Relaxed surfaces of FeCo6 (R-3)

Miller indices refer to the conventional cell with roughly a = 6.6 Å, c = 6.1 Å. A slab's termination, or an adsorbate's site, needn't be the most stable one. Unless it was free, the lattice is the bulk crystal's, which may come from another functional.

A (0001) slab (30 Co and 5 Fe atoms, net moment 64.6 μB), relaxed in RPBE:
35
Lattice="6.6746 0 0 3.3373 5.7804 0 0 0 22.4201" pbc="T T F"
Fe 0 0 7.062
Co 2.404 0.822 7.141
Co 4.76 1.671 7.141
Co 7.152 2.48 7.13
Co 2.847 3.287 7.141
Co 5.246 4.127 7.13
Co 7.625 4.954 7.13
Co 3.833 0.559 9.124
Co 6.184 1.361 9.143
Co 1.905 2.181 9.124
Co 4.273 3.04 9.124
Fe 6.675 3.854 9.139
Co 9.078 4.675 9.143
Co 4.761 5.524 9.143
Co 5.246 0.256 11.201
Co 0.936 1.109 11.201
Fe 3.337 1.927 11.21
Co 5.739 2.744 11.219
Co 8.103 3.598 11.219
Co 3.83 4.415 11.201
Co 6.182 5.219 11.219
Fe 0 0 13.281
Co 2.401 0.814 13.296
Co 4.769 1.673 13.296
Co 7.165 2.492 13.277
Co 2.841 3.294 13.296
Co 5.251 4.11 13.277
Co 7.608 4.959 13.277
Co 3.827 0.566 15.279
Co 6.197 1.374 15.29
Co 1.914 2.183 15.279
Co 4.27 3.031 15.279
Co 9.061 4.68 15.29
Co 4.766 5.507 15.29
Fe 6.675 3.854 15.359

A (0001) slab with C added as an adsorbate (1 C, 30 Co and 5 Fe atoms, net moment 62.5 μB), relaxed in RPBE with the first 21 atoms held:
36
Lattice="6.6746 0 0 3.3373 5.7804 0 0 0 22.4201" pbc="T T F"
Fe 0 0 5.812
Co 2.404 0.822 5.891
Co 4.76 1.671 5.891
Co 7.152 2.48 5.88
Co 2.847 3.287 5.891
Co 5.246 4.127 5.88
Co 7.625 4.954 5.88
Co 3.833 0.559 7.874
Co 6.184 1.361 7.893
Co 1.905 2.181 7.874
Co 4.273 3.04 7.874
Fe 6.675 3.854 7.889
Co 9.078 4.675 7.893
Co 4.761 5.524 7.893
Co 5.246 0.256 9.951
Co 0.936 1.109 9.951
Fe 3.337 1.927 9.96
Co 5.739 2.744 9.969
Co 8.103 3.598 9.969
Co 3.83 4.415 9.951
Co 6.182 5.219 9.969
Fe 6.67 0.003 12.021
Co 4.773 1.666 12.046
Co 7.172 2.488 12.02
Co 2.858 3.303 12.047
Co 5.251 4.109 12.029
Co 7.611 4.946 12.022
Co 2.405 0.813 12.063
Co 6.19 1.387 14.026
Co 4.3 3.039 14.028
Co 9.071 4.684 14.019
Co 3.899 0.538 14.078
Co 1.896 2.266 14.082
Fe 6.664 3.85 14.097
Co 4.715 5.478 14.092
C 2.411 0.827 15.013

A (0001) slab with C added as an adsorbate (1 C, 30 Co and 5 Fe atoms, net moment 62.5 μB), relaxed in RPBE with the first 21 atoms held:
36
Lattice="6.6746 0 0 3.3373 5.7804 0 0 0 22.4201" pbc="T T F"
Fe 0 0 5.812
Co 2.404 0.822 5.891
Co 4.76 1.671 5.891
Co 7.152 2.48 5.88
Co 2.847 3.287 5.891
Co 5.246 4.127 5.88
Co 7.625 4.954 5.88
Co 3.833 0.559 7.874
Co 6.184 1.361 7.893
Co 1.905 2.181 7.874
Co 4.273 3.04 7.874
Fe 6.675 3.854 7.889
Co 9.078 4.675 7.893
Co 4.761 5.524 7.893
Co 5.246 0.256 9.951
Co 0.936 1.109 9.951
Fe 3.337 1.927 9.96
Co 5.739 2.744 9.969
Co 8.103 3.598 9.969
Co 3.83 4.415 9.951
Co 6.182 5.219 9.969
Co 2.4 0.812 12.043
Co 4.771 1.672 12.043
Co 7.164 2.498 12.024
Co 2.841 3.296 12.043
Co 5.256 4.107 12.024
Co 7.604 4.956 12.024
Fe 0 0 12.05
Co 3.811 0.583 14.018
Co 1.936 2.188 14.018
Co 4.264 3.009 14.018
Co 6.186 1.44 14.1
Fe 6.675 3.854 14.086
Co 9.009 4.637 14.1
Co 4.829 5.483 14.1
C 0 0 15.032

A (0001) slab with C added as an adsorbate (1 C, 30 Co and 5 Fe atoms, net moment 62.5 μB), relaxed in RPBE with the first 21 atoms held:
36
Lattice="6.6746 0 0 3.3373 5.7804 0 0 0 22.4201" pbc="T T F"
Fe 0 0 5.812
Co 2.404 0.822 5.891
Co 4.76 1.671 5.891
Co 7.152 2.48 5.88
Co 2.847 3.287 5.891
Co 5.246 4.127 5.88
Co 7.625 4.954 5.88
Co 3.833 0.559 7.874
Co 6.184 1.361 7.893
Co 1.905 2.181 7.874
Co 4.273 3.04 7.874
Fe 6.675 3.854 7.889
Co 9.078 4.675 7.893
Co 4.761 5.524 7.893
Co 5.246 0.256 9.951
Co 0.936 1.109 9.951
Fe 3.337 1.927 9.96
Co 5.739 2.744 9.969
Co 8.103 3.598 9.969
Co 3.83 4.415 9.951
Co 6.182 5.219 9.969
Fe 6.675 0.005 12.032
Co 2.402 0.827 12.044
Co 4.765 1.673 12.045
Co 7.162 2.484 12.018
Co 5.254 4.114 12.037
Co 7.606 4.959 12.022
Co 2.834 3.304 12.056
Co 3.839 0.567 14.012
Co 6.19 1.372 14.026
Co 1.911 2.182 14.015
Co 9.043 4.698 14.035
Co 4.22 2.983 14.086
Fe 6.745 3.831 14.118
Co 4.751 5.582 14.088
C 5.22 4.131 15.026

A (0001) slab with O added as an adsorbate (30 Co, 5 Fe and 1 O atoms, net moment 64.8 μB), relaxed in RPBE with the first 21 atoms held:
36
Lattice="6.6746 0 0 3.3373 5.7804 0 0 0 22.4201" pbc="T T F"
Fe 0 0 5.812
Co 2.404 0.822 5.891
Co 4.76 1.671 5.891
Co 7.152 2.48 5.88
Co 2.847 3.287 5.891
Co 5.246 4.127 5.88
Co 7.625 4.954 5.88
Co 3.833 0.559 7.874
Co 6.184 1.361 7.893
Co 1.905 2.181 7.874
Co 4.273 3.04 7.874
Fe 6.675 3.854 7.889
Co 9.078 4.675 7.893
Co 4.761 5.524 7.893
Co 5.246 0.256 9.951
Co 0.936 1.109 9.951
Fe 3.337 1.927 9.96
Co 5.739 2.744 9.969
Co 8.103 3.598 9.969
Co 3.83 4.415 9.951
Co 6.182 5.219 9.969
Co 2.385 0.822 12.033
Co 4.761 1.669 12.002
Co 5.261 4.111 12.023
Fe 3.326 5.76 12.016
Co 7.161 2.493 12.062
Co 2.831 3.291 12.082
Co 7.606 4.952 12.061
Co 3.798 0.602 13.986
Co 6.158 1.341 13.984
Co 4.305 3.029 13.993
Co 4.744 5.517 14.012
Co 1.916 2.152 14.136
Co 9.086 4.697 14.144
Fe 6.622 3.884 14.195
O 8.094 3.562 15.295

A (0001) slab with O added as an adsorbate (30 Co, 5 Fe and 1 O atoms, net moment 64.6 μB), relaxed in RPBE with the first 21 atoms held:
36
Lattice="6.6746 0 0 3.3373 5.7804 0 0 0 22.4201" pbc="T T F"
Fe 0 0 5.812
Co 2.404 0.822 5.891
Co 4.76 1.671 5.891
Co 7.152 2.48 5.88
Co 2.847 3.287 5.891
Co 5.246 4.127 5.88
Co 7.625 4.954 5.88
Co 3.833 0.559 7.874
Co 6.184 1.361 7.893
Co 1.905 2.181 7.874
Co 4.273 3.04 7.874
Fe 6.675 3.854 7.889
Co 9.078 4.675 7.893
Co 4.761 5.524 7.893
Co 5.246 0.256 9.951
Co 0.936 1.109 9.951
Fe 3.337 1.927 9.96
Co 5.739 2.744 9.969
Co 8.103 3.598 9.969
Co 3.83 4.415 9.951
Co 6.182 5.219 9.969
Co 2.393 0.805 12.042
Co 4.763 1.678 12.041
Co 7.172 2.492 12.016
Co 7.613 4.949 12.019
Fe 3.351 5.78 12.026
Co 2.853 3.289 12.051
Co 5.26 4.106 12.061
Co 3.849 0.584 13.987
Co 6.214 1.345 13.995
Co 1.918 2.176 13.997
Co 9.016 4.678 14.006
Co 4.233 2.991 14.114
Co 4.754 5.56 14.124
Fe 6.707 3.827 14.182
O 5.219 4.128 15.257

A (0001) slab with O added as an adsorbate (30 Co, 5 Fe and 1 O atoms, net moment 64.7 μB), relaxed in RPBE with the first 21 atoms held:
36
Lattice="6.6746 0 0 3.3373 5.7804 0 0 0 22.4201" pbc="T T F"
Fe 0 0 5.812
Co 2.404 0.822 5.891
Co 4.76 1.671 5.891
Co 7.152 2.48 5.88
Co 2.847 3.287 5.891
Co 5.246 4.127 5.88
Co 7.625 4.954 5.88
Co 3.833 0.559 7.874
Co 6.184 1.361 7.893
Co 1.905 2.181 7.874
Co 4.273 3.04 7.874
Fe 6.675 3.854 7.889
Co 9.078 4.675 7.893
Co 4.761 5.524 7.893
Co 5.246 0.256 9.951
Co 0.936 1.109 9.951
Fe 3.337 1.927 9.96
Co 5.739 2.744 9.969
Co 8.103 3.598 9.969
Co 3.83 4.415 9.951
Co 6.182 5.219 9.969
Co 2.398 0.805 12.043
Co 4.779 1.674 12.043
Co 7.154 2.489 12.022
Co 2.835 3.301 12.043
Co 5.253 4.121 12.022
Co 7.617 4.952 12.022
Fe 0 0 12.069
Co 3.785 0.569 13.996
Co 1.938 2.218 13.996
Co 4.289 2.993 13.995
Co 6.181 1.42 14.135
Fe 6.675 3.854 14.057
Co 9.029 4.643 14.135
Co 4.814 5.497 14.135
O 0 0 15.245
